Relaxed crystal structures

Ag25Bi3O18 (P-3), relaxed in r2SCAN:
{"group": "P-3", "cell": {"a": 11.59, "c": 6.276}, "sites": [["Ag", "1a", 0, 0, 0], ["Ag", "3e", 0.5, 0, 0], ["Ag", "3f", 0.5, 0, 0.5], ["Ag", "6g", 0.0186, 0.2676, 0.1551], ["Ag", "6g", 0.0501, 0.7439, 0.3382], ["Ag", "6g", 0.234, 0.4831, 0.7465], ["Bi", "1b", 0, 0, 0.5], ["Bi", "2d", "1/3", "2/3", 0.2315], ["O", "6g", 0.0756, 0.1715, 0.7032], ["O", "6g", 0.1564, 0.4646, 0.0556], ["O", "6g", 0.1835, 0.6742, 0.4451]]}
